Relaxed structures: Fm-3m RbCl(110) on Pm-3m TlCl(110)

2 cells of RbCl(110) on 3 of TlCl(110), with [001] along [1-11]; the film is strained by +0.3% and +0.3% in the plane and −0.2% along its normal. The learned potential PET-MAD placed the film on the substrate, for up to three pairs of terminations. DFT then relaxed up to 6 Å on each side of the interface, with the rest of the substrate held and the rest of the film rigid, and the same atoms of each slab alone.

The interface (37 Cl, 16 Rb and 21 Tl atoms), relaxed in r2SCAN+rVV10:
74
Lattice="3.7962 5.3686 0 -7.5924 5.3686 0 0 0 50.4" pbc="T T F"
Cl -1.908 2.689 7.729
Cl 1.888 2.689 7.729
Tl -3.807 5.366 7.661
Tl -0.011 5.367 7.661
Tl 3.785 5.366 7.661
Cl -1.908 8.058 7.729
Tl -3.793 2.684 10.344
Tl 0.003 2.684 10.344
Cl -5.696 5.369 10.289
Cl -1.9 5.369 10.289
Cl 1.896 5.369 10.289
Tl -3.793 8.053 10.344
Tl 0 0 13.095
Cl -1.898 2.684 13.095
Cl 1.898 2.684 13.095
Tl -3.796 5.369 13.095
Tl 0 5.369 13.095
Cl -1.898 8.053 13.095
Tl -3.796 2.684 15.779
Tl 0 2.684 15.779
Cl -5.694 5.369 15.779
Cl -1.898 5.369 15.779
Cl 1.898 5.369 15.779
Tl -3.796 8.053 15.779
Tl 0 0 18.464
Cl -1.898 2.684 18.464
Cl 1.898 2.684 18.464
Tl -3.796 5.369 18.464
Tl 0 5.369 18.464
Cl -1.898 8.053 18.464
Tl -3.794 2.719 20.967
Cl -1.892 5.379 21.137
Cl -5.731 5.314 21.247
Cl 1.916 5.416 21.229
Tl 0.016 2.65 21.291
Tl -3.845 8.05 21.342
Tl 0.068 5.659 23.656
Cl -1.882 2.843 23.789
Tl -4.078 4.969 23.825
Cl -2.001 7.866 23.832
Cl 1.839 2.691 24.198
Tl -0.116 0.1 24.374
Rb -0.234 3.577 26.664
Cl -5.63 4.663 26.706
Cl 1.75 6.181 26.71
Rb -3.68 7.299 26.654
Rb -3.849 2.763 28.798
Cl -1.954 5.438 28.811
Cl 1.831 2.732 29.005
Rb -0.056 0.046 29.059
Cl -1.962 1.393 31.245
Cl -5.758 4.078 31.245
Rb -0.064 4.078 31.245
Rb -3.86 6.762 31.245
Rb -0.064 0.051 33.558
Rb -3.86 2.736 33.558
Cl 1.834 2.736 33.558
Cl -1.962 5.42 33.558
Cl -1.962 1.393 35.871
Cl -5.758 4.078 35.871
Rb -0.064 4.078 35.871
Rb -3.86 6.762 35.871
Rb -0.064 0.051 38.184
Rb -3.86 2.736 38.184
Cl 1.834 2.736 38.184
Cl -1.962 5.42 38.184
Rb -0.056 4.084 40.524
Rb -3.852 6.768 40.524
Cl -1.96 1.403 40.557
Cl -5.757 4.087 40.557
Rb -0.068 0.055 42.733
Rb -3.864 2.739 42.733
Cl 1.838 2.734 42.739
Cl -1.958 5.419 42.739

The strained slab of Fm-3m RbCl(110) alone (16 Cl and 16 Rb atoms), relaxed in r2SCAN+rVV10:
32
Lattice="3.7962 5.3686 0 -7.5924 5.3686 0 0 0 30.24" pbc="T T F"
Cl -5.719 4.1 7.085
Rb -0.088 4.058 7.122
Cl 1.824 6.741 7.084
Rb -3.834 6.784 7.112
Rb -0.053 0.048 9.292
Rb -3.847 2.738 9.308
Cl 1.838 2.742 9.297
Cl -1.957 5.434 9.304
Cl -1.962 1.393 11.662
Cl -5.758 4.078 11.662
Rb -0.064 4.078 11.662
Rb -3.86 6.762 11.662
Rb -0.064 0.051 13.975
Rb -3.86 2.736 13.975
Cl 1.834 2.736 13.975
Cl -1.962 5.42 13.975
Cl -1.962 1.393 16.287
Cl -5.758 4.078 16.287
Rb -0.064 4.078 16.287
Rb -3.86 6.762 16.287
Rb -0.064 0.051 18.6
Rb -3.86 2.736 18.6
Cl 1.834 2.736 18.6
Cl -1.962 5.42 18.6
Rb -0.056 4.084 20.94
Rb -3.852 6.768 20.94
Cl -1.96 1.403 20.973
Cl -5.757 4.087 20.973
Rb -0.068 0.055 23.15
Rb -3.864 2.739 23.15
Cl 1.838 2.734 23.156
Cl -1.958 5.419 23.156
